Relaxed structures: amorphous Bi53Pb28Al19 oxide

A learned potential made each cell by melting and quenching, and DFT then relaxed it at 0 K.

A cell of the glass, with its volume free (Al8Bi22O57Pb12), relaxed in r2SCAN+rVV10:
99
Lattice="12.2115 0 0 0 12.2115 0 0 0 12.2115" pbc="T T T"
O 0.518 0.008 0.379
Al 11.112 0.862 0.394
O 8.05 3.473 0.36
O 8.582 6.487 0.503
O 10.223 11.333 0.483
Bi 2.793 7.401 0.567
Bi 1.95 1.911 0.914
O 1.918 4.113 1.142
O 4.528 8.429 1.134
O 5.697 1.343 1.214
Pb 4.258 4.321 1.371
Bi 3.95 10.665 1.383
O 11.959 9.212 1.485
Pb 7.983 0.93 1.552
O 6.283 5.772 1.593
Bi 9.465 9.606 1.587
O 10.601 1.502 1.919
Bi 8.165 4.817 1.983
O 7.671 10.748 2.061
O 3.34 6.395 2.359
O 3.425 0.443 2.58
O 1.018 1.934 2.885
O 2.437 9.91 2.903
Bi 5.218 7.225 3.166
Bi 4.997 1.751 3.31
Al 11.503 1.898 3.341
O 10.121 9.756 3.536
O 4.982 10.025 3.53
Bi 0.162 9.461 3.583
O 6.99 3.554 3.739
O 0.449 7.402 3.815
Bi 11.203 5.597 3.932
Bi 6.919 10.546 4.062
O 6.43 0.382 4.229
O 10.771 3.278 4.19
O 4.783 5.344 4.151
Bi 1.954 0.354 4.289
Al 3.459 9.586 4.338
Pb 2.418 6.033 4.483
O 11.703 0.602 4.577
O 9.39 6.312 4.603
Pb 8.589 2.022 4.738
O 3.656 7.883 4.661
Al 6.021 4.439 4.943
O 3.279 1.893 4.973
O 3.011 10.569 5.664
O 7.065 5.48 5.9
O 11.947 5.491 5.879
Al 8.633 6.245 6.163
Bi 9.297 10.128 6.161
O 5.363 3.489 6.288
O 9.325 0.097 6.382
Pb 0.092 3.447 6.406
O 11.68 10.404 6.54
Bi 11.612 0.364 6.682
O 7.045 10.354 6.655
O 1.665 0.376 6.824
O 8.369 7.852 6.779
O 7.94 2.628 6.882
Pb 3.493 2.449 7.095
Pb 6.145 0.084 7.211
Al 2.662 11.184 7.26
O 1.881 4.293 7.526
O 9.046 5.222 7.573
Bi 6.915 4.291 7.807
O 4.155 11.549 8.162
O 9.359 9.826 8.328
Bi 9.017 1.617 8.434
O 11.072 3.336 8.445
Bi 7.487 8.806 8.411
Bi 1.328 6.057 8.536
Bi 11.972 9.673 8.527
O 1.883 10.151 8.496
Al 10.299 4.888 8.768
O 11.495 6.167 8.885
O 7.586 0.116 9.026
O 11.514 11.519 9.342
O 7.824 2.995 9.598
Pb 0.031 1.628 9.818
Pb 3.906 10.19 9.949
Pb 3.99 4.581 10.155
O 8.193 7.836 10.26
O 9.584 4.961 10.401
O 1.67 5.123 10.409
Bi 9.071 11.456 10.638
O 6.669 5.172 10.72
Al 8.093 4.129 10.934
O 10.271 1.079 10.979
Pb 10.063 7.089 11.092
Bi 5.581 1.28 11.283
O 4.23 11.861 11.365
O 3.981 2.946 11.556
O 7.53 0.108 11.793
Bi 6.612 6.948 11.832
O 4.169 5.99 11.892
O 0.047 2.424 12.041
Bi 0.337 10.248 11.95
Pb 0.219 4.706 12.144
O 2.424 9.838 12.102

A cell of the glass, with its volume free (Al8Bi22O57Pb12), relaxed in r2SCAN+rVV10:
99
Lattice="12.1005 0 0 0 12.1005 0 0 0 12.1005" pbc="T T T"
O 9.115 2.033 0.059
O 5.627 6.285 0.13
O 3.944 8.601 0.138
O 3.437 4.414 0.239
Pb 5.073 11.703 0.632
Pb 7.146 2.798 0.805
O 4.254 1.749 0.932
Al 4.66 7.361 1.125
O 9.828 9.688 1.483
O 7.288 10.621 1.491
O 11.615 3.406 1.644
Pb 1.494 5.423 1.746
Bi 11.08 8.042 1.843
Bi 9.282 11.802 1.956
Pb 4.422 3.835 2.241
O 3.503 6.473 2.236
O 9.685 6.605 2.4
Bi 0.757 1.779 2.605
O 5.463 8.02 2.631
O 11.352 0.039 2.712
O 2.282 3.585 2.757
O 8.984 2.78 3.318
Bi 7.541 6.501 3.27
Bi 10.554 4.255 3.432
O 11.706 8.883 3.643
Bi 6.626 10.061 3.57
Al 4.354 7.046 3.709
O 0.731 5.762 4.003
O 7.927 8.445 4.004
O 8.429 11.475 3.969
Pb 2.786 10.004 4.126
O 5.424 5.763 4.183
O 1.448 0.321 4.281
O 12.014 2.808 4.311
Bi 11.671 11.394 4.769
Bi 8.236 1.552 4.876
O 3.359 7.846 4.899
O 7.997 5.689 5.246
Bi 0.369 7.568 5.254
Bi 1.976 4.404 5.41
O 10.28 1.19 5.531
O 3.835 11.409 5.523
O 10.383 7.085 5.691
O 1.192 9.901 5.698
O 10.363 4.174 5.846
O 6.579 9.937 5.846
Pb 9.348 9.132 5.948
Al 11.286 2.654 6.1
Bi 2.481 0.862 6.197
Bi 5.926 4.877 6.243
Al 9.482 5.66 6.179
O 5.596 7.007 6.691
O 0.509 0.177 6.768
O 0.815 3.144 6.752
O 3.785 5.087 6.784
O 1.315 5.922 6.81
Al 6.305 8.585 6.911
O 8.174 2.034 7.05
Pb 5.356 11.409 7.169
Bi 3.447 7.159 7.271
O 7.911 8.3 7.572
O 11.079 9.264 7.788
Bi 9.629 0.483 7.861
O 10.853 2.25 7.931
O 9.327 5.733 7.943
O 5.074 9.319 7.948
Bi 0.836 10.41 7.922
O 2.994 11.97 8.173
O 6.652 4.902 8.302
Bi 11.961 5.257 8.315
Pb 8.373 3.507 8.85
Bi 0.656 1.944 9.066
Bi 8.009 6.873 9.128
O 0.295 7.143 9.221
O 11.587 11.864 9.182
Al 11.151 8.425 9.368
O 8.423 1.053 9.498
O 3.84 7.069 9.587
Pb 5.653 1.595 9.717
O 0.697 4.031 9.827
O 2.883 9.668 9.874
Al 3.084 11.451 9.866
O 9.661 7.862 10.048
O 3.687 2.585 10.115
Bi 4.841 8.87 10.241
O 12.085 9.446 10.496
O 4.735 11.581 10.46
Bi 4.835 4.98 10.679
O 1.891 0.113 10.885
O 6.529 3.57 10.949
O 11.709 1.746 10.979
Pb 1.762 7.919 10.958
Al 8.483 0.709 11.177
Bi 11.838 11.552 11.274
O 9.343 11.317 11.446
Pb 10.722 3.565 11.669
O 6.795 0.799 11.77
Bi 2.597 2.39 11.849
Pb 8.296 9.39 11.945

A cell of the glass, with its volume free (Al8Bi22O56Pb11), relaxed in r2SCAN+rVV10:
97
Lattice="11.9845 0 0 0 11.9845 0 0 0 11.9845" pbc="T T T"
O 11.679 6.519 0.066
Bi 0.742 8.285 0.228
O 3.747 11.426 0.209
O 8.25 10.28 0.26
O 4.399 2.338 0.585
O 6.429 0.727 0.682
O 7.038 7.768 0.883
O 1.947 1.31 1.646
Bi 8.15 1.553 1.625
O 2.365 4.457 1.59
O 7.092 5.13 1.62
Pb 11.119 5.219 1.694
O 11.645 9.043 1.84
O 2.199 7.416 1.92
O 5.698 10.378 1.872
Bi 3.988 0.646 2.028
O 9.451 6.942 1.992
Al 7.723 6.665 2.139
Bi 3.887 8.829 2.405
Bi 7.655 9.864 2.414
Bi 5.407 3.839 2.548
Al 2.764 5.87 2.566
O 4.525 6.19 2.801
Al 10.723 7.899 2.801
O 2.758 10.634 2.851
O 6.911 2.323 3.1
Bi 1.679 2.937 3.105
Bi 0.768 11.258 3.108
O 8.131 11.87 3.109
O 11.658 6.539 3.439
O 3.666 2.633 3.683
O 7.125 7.281 3.681
O 10.022 8.94 4.016
O 2.289 5.279 4.162
O 1.326 0.922 4.408
O 5.981 4.389 4.528
O 3.89 8.422 4.5
Pb 6.461 0.306 4.684
Bi 5.482 6.483 4.795
O 6.828 10.02 4.814
O 0.528 10.16 4.878
Pb 10.024 0.455 5.248
Bi 1.393 6.791 5.414
Al 11.095 9.338 5.379
O 9.514 3.608 5.497
Bi 8.231 8.661 5.522
Bi 10.129 5.712 5.716
Bi 7.489 3.485 6.022
Al 1.516 0.806 6.147
O 8.055 0.942 6.123
Pb 3.585 3.734 6.119
Bi 4.139 9.84 6.138
O 7.521 5.729 6.205
O 0.163 5.189 6.257
O 9.85 10.292 6.261
O 11.305 7.919 6.36
O 2.462 11.383 6.676
O 11.86 0.783 6.876
O 2.462 2.017 6.981
O 2.715 5.937 7.071
O 2.696 8.692 7.222
O 5.299 8.284 7.461
O 5.057 2.696 7.808
O 7.99 8.741 7.759
O 9.838 5.677 7.894
Pb 1.187 10.174 8.007
O 6.039 10.906 8.111
Bi 7.648 6.213 8.299
O 5.322 5.556 8.386
Pb 10.156 9.163 8.423
Bi 3.878 0.876 8.468
Bi 11.042 1.868 8.535
Pb 0.112 5.55 8.537
Bi 3.742 7.107 8.463
Al 6.458 9.254 8.451
Pb 7.503 0.52 8.551
O 7.483 3.954 8.675
Al 5.69 3.902 8.884
O 0.26 3.45 9.029
O 2.627 10.833 9.539
O 9.08 10.983 9.513
O 11.737 0.504 9.998
O 6.523 8.646 10.109
O 5.65 0.867 10.192
O 2.682 1.592 10.167
O 5.244 3.646 10.546
Pb 8.845 4.006 10.599
O 7.788 5.937 10.817
O 11.277 9.591 10.957
Bi 8.306 8.261 11.237
Bi 1.822 11.917 11.151
Pb 2.922 3.576 11.335
Bi 10.2 11.334 11.258
Al 5.819 2.136 11.456
Bi 5.777 10.956 11.563
O 7.455 2.822 11.786
Pb 5.821 5.909 11.844

A cell of the glass, with its volume free (Al8Bi22O57Pb12), relaxed in r2SCAN+rVV10:
99
Lattice="12.136 0 0 0 12.136 0 0 0 12.136" pbc="T T T"
Al 9.31 4.096 0.351
Bi 2.247 8.019 0.615
O 0.877 4.089 0.821
O 9.541 5.832 0.813
Pb 5.133 5.33 0.943
Pb 10.626 8.207 0.895
O 2.938 5.83 0.965
Bi 11.91 2.205 1.367
O 4.944 9.418 1.383
O 0.44 7.366 1.537
O 9.064 0.488 1.62
Bi 7.419 1.872 1.913
O 8.999 3.514 1.983
O 5.828 0.25 2.225
Bi 6.617 10.475 2.323
O 0.563 0.203 2.445
Bi 1.739 5.002 2.63
O 5.668 6.806 2.693
Pb 4.155 2.092 2.764
Bi 8.73 5.685 2.832
O 10.85 9.96 2.75
O 1.547 2.754 2.87
O 9.387 7.759 2.902
Bi 0.713 10.415 3.166
O 3.765 4.434 3.282
Pb 4.175 8.32 3.317
Bi 9.823 0.16 3.542
O 6.264 3.135 3.591
Al 9.673 9.19 3.843
O 10.486 5.152 3.894
O 7.957 1.26 4.026
O 8.497 10.497 4.001
O 5.475 10.036 4.091
O 11.092 2.289 4.281
Pb 5.54 5.33 4.334
Bi 0.991 1.644 4.645
O 3.667 1.279 4.832
Al 10.315 3.704 4.903
Al 7.25 2.597 5.011
O 0.105 11.209 5.006
Bi 3.423 11.202 5.369
O 8.681 3.509 5.492
O 4.261 7.081 5.517
O 10.175 8.812 5.487
Bi 11.185 6.6 5.69
O 1.641 3.324 5.878
Bi 6.883 10.893 5.891
O 2.184 9.258 5.97
Bi 4.016 3.062 6.147
O 7.252 8.827 6.264
O 6.189 2.511 6.411
O 11.126 4.367 6.395
O 9.177 6.537 6.364
Al 8.875 8.285 6.593
Bi 2.592 7.383 6.768
O 4.87 10.957 6.8
Pb 9.631 0.686 6.91
Bi 0.287 10.316 7.022
O 2.005 11.82 7.089
Pb 5.898 6.954 7.217
O 8.192 11.311 7.667
Bi 0.882 4.085 7.834
O 11.727 6.906 7.775
Bi 9.334 4.331 7.921
O 4.454 4.824 7.932
O 3.575 2.05 7.951
O 4.018 7.948 8.236
O 9.351 8.605 8.242
Al 2.231 0.979 8.335
O 11.022 11.634 8.268
O 0.772 1.991 8.431
O 9.368 2.145 8.537
O 7.072 5.098 8.888
Al 10.53 7.473 8.931
O 1.505 9.506 8.879
Bi 3.509 10.263 8.935
Bi 5.695 3.399 8.979
O 11.26 3.938 9.153
Pb 9.358 10.534 9.426
O 9.628 6.1 9.597
O 2.583 0.036 9.781
Bi 11.149 1.892 9.92
Bi 3.539 5.941 9.906
O 11.227 8.512 10.135
O 1.798 4.397 10.175
Al 0.763 8.888 10.352
Bi 7.762 6.065 10.644
O 4.647 4.211 10.677
O 1.623 7.381 10.828
O 3.642 9.699 10.988
Pb 12.046 5.363 11.189
O 7.936 4.149 11.404
O 5.004 6.897 11.378
Pb 5.635 9.028 11.489
O 0.767 1.473 11.737
Pb 2.61 3.011 11.683
O 10.651 3.249 11.753
O 0.936 9.839 11.846
Pb 2.266 11.662 12.006

A cell of the glass, with its volume free (Al8Bi22O56Pb11), relaxed in r2SCAN+rVV10:
97
Lattice="11.8916 0 0 0 11.8916 0 0 0 11.8916" pbc="T T T"
Bi 8.422 6.157 0.112
O 10.462 10.795 0.21
Bi 4.038 8.396 0.257
Pb 1.253 2.305 0.44
O 6.055 2.893 0.361
O 3.384 2.973 0.377
Bi 0.626 10.032 0.384
Bi 4.944 4.689 0.503
O 5.093 10.28 0.681
Bi 7.28 10.327 0.859
O 1.377 0.023 1.138
O 9.42 1.531 1.089
O 6.754 0.469 1.167
O 6.848 5.597 1.551
O 9.872 6.006 1.708
Bi 9.954 3.558 1.772
Pb 4.727 1.872 1.916
Bi 10.382 11.733 2.297
O 11.62 9.689 2.418
O 1.535 4.07 2.482
O 5.089 3.996 2.701
O 0.601 6.997 2.706
O 8.514 10.734 2.668
O 2.407 9.429 2.794
O 8.194 3.489 2.89
Pb 2.674 5.823 2.912
Al 10.915 6.325 3.114
Bi 8.003 7.603 3.141
Al 6.751 4.507 3.217
Al 0.873 8.663 3.248
Pb 1.987 11.831 3.371
O 0.136 1.709 3.63
Bi 4.478 9.052 3.712
O 10.942 4.756 3.941
Pb 7.337 0.305 3.995
O 9.894 7.393 4.139
O 7.239 5.98 4.173
O 9.484 1.087 4.318
Bi 0.758 3.543 4.45
O 6.744 8.821 4.376
O 4.575 10.943 4.586
O 0.127 11.362 4.709
O 6.538 3.708 4.962
O 0.944 8.456 5.005
O 2.296 5.883 5.139
Al 11.088 0.996 5.15
Bi 8.961 3.231 5.302
Pb 4.459 2.737 5.564
O 3.753 8.415 5.558
O 8.171 10.82 5.636
Al 2.26 7.539 5.786
Al 7.352 9.303 5.945
O 11.122 2.589 6.004
Bi 11.41 9.875 6.09
Pb 6.488 5.501 6.414
Pb 9.912 6.796 6.453
O 10.561 0.032 6.733
O 5.181 0.857 6.708
O 8.126 1.688 6.67
O 8.244 8.065 6.745
Bi 4.24 10.832 6.739
Al 8.807 0.06 6.814
O 8.626 4.878 7.016
O 6.005 9.654 7.057
O 2.491 3.16 7.233
O 1.227 10.315 7.246
Bi 1.295 5.027 7.305
O 5.236 3.575 7.475
O 1.973 7.16 7.489
Pb 6.541 1.714 8.249
O 8.137 11.373 8.325
O 11.196 8.377 8.527
Bi 0.432 0.907 8.687
Bi 1.339 9.041 8.958
Bi 3.616 3.089 9.087
Pb 9.545 4.191 9.088
Bi 6.784 9.863 9.126
O 2.502 4.964 9.159
O 11.72 5.42 9.156
Bi 4.345 6.564 9.24
O 5.152 11.159 9.223
Al 10.89 7.009 9.581
O 10.451 1.074 9.716
O 9.286 6.346 9.761
O 0.494 10.938 9.916
O 1.566 2.121 10.025
Bi 9.943 10.924 9.983
O 5.094 4.794 10.084
O 5.413 7.934 10.593
O 2.874 6.897 10.807
O 7.871 11.236 10.895
Bi 1.207 5.574 10.965
O 0.033 7.35 10.971
O 2.902 9.755 11.029
Pb 4.004 11.678 11.113
Bi 7.786 1.694 11.615
O 8.948 4.133 11.721

A cell of the glass, with its volume free (Al8Bi22O57Pb12), relaxed in r2SCAN+rVV10:
99
Lattice="12.0463 0 0 0 12.0463 0 0 0 12.0463" pbc="T T T"
O 12.043 5.556 0.439
Bi 9.043 8.16 0.548
Bi 1.034 0.853 0.646
O 11.66 11.173 0.643
O 3.018 2.611 0.683
Al 4.763 2.16 0.789
O 11.057 2.569 1.148
Bi 7.924 3.927 1.208
O 4.938 0.469 1.327
O 5.829 3.387 1.47
O 7.588 9.412 1.49
O 3.775 9.838 1.62
Pb 1.397 9.699 1.935
O 7.179 5.736 2.058
Pb 9.559 11.33 2.079
Al 11.715 5.756 2.177
O 10.278 9.237 2.236
O 1.855 12.032 2.389
O 10.06 5.22 2.47
Bi 5.191 5.337 2.811
O 5.196 7.493 2.783
O 0.05 7.306 2.873
Al 4.299 8.946 3.017
O 0.753 4.749 3.13
O 8.39 3.171 3.244
Bi 4.087 12.002 3.22
Bi 10.581 2.962 3.26
Bi 7.31 8.556 3.422
O 4.127 2.079 3.485
Bi 2.004 3 3.496
O 10.499 0.725 3.567
Al 11.088 8.514 3.632
O 5.628 9.861 3.811
O 2.872 9.067 3.991
Pb 8.717 5.445 4.346
O 8.499 10.398 4.292
O 0.178 9.671 4.393
Pb 1.888 6.357 4.536
O 6.106 5.253 4.71
O 3.084 4.264 4.844
O 9.893 7.924 4.785
O 5.787 0.389 5.015
O 0.539 2.342 4.98
Bi 8.118 0.552 5.147
Bi 11.984 0.241 5.15
Al 1.757 9.617 5.212
Bi 5.274 2.556 5.299
O 2.323 11.236 5.688
O 9.873 3.876 5.998
O 7.124 8.514 6.039
Pb 5.517 10.247 6.042
Bi 9.068 9.438 6.127
O 0.493 5.702 6.171
O 10.065 0.045 6.344
O 1.659 8.473 6.533
O 3.667 2.061 6.561
O 3.889 6.562 6.646
Bi 5.966 6.134 6.726
O 7.501 11.183 6.744
O 7.649 2.016 6.792
Bi 11.787 3.76 7.048
Pb 3.03 4.317 7.182
Al 8.845 3.197 7.306
O 0.51 0.805 7.42
O 5.303 4.199 7.436
Bi 2.573 0.286 7.494
Pb 11.72 7.218 7.533
Bi 3.087 8.253 8.071
O 10.183 2.48 8.247
O 8.033 4.454 8.236
Pb 6.558 0.447 8.337
Bi 10.522 0.395 8.458
O 11.227 5.19 8.627
O 2.519 10.4 8.665
O 1.448 7.235 9.066
O 5.685 7.333 9.085
Bi 7.377 8.664 9.229
O 8.441 0.434 9.466
Bi 6.192 3.605 9.462
Pb 9.225 5.762 9.598
O 6.449 10.435 9.788
O 12.01 10.757 9.972
O 4.405 4.747 10.105
Al 1.686 10.601 10.186
Pb 3.079 2.818 10.53
O 6.994 5.082 10.851
O 5.084 2.044 11.052
Bi 5.472 6.488 11.08
O 9.557 4.335 11.213
Bi 1.28 7.339 11.233
O 7.291 7.901 11.178
O 2.225 9.258 11.208
O 2.328 11.964 11.165
O 9.4 9.929 11.325
Al 11.183 10.091 11.338
Pb 7.711 11.565 11.35
Bi 11.495 3.781 11.484
O 11.522 8.35 11.477
Pb 4.373 10.84 11.78
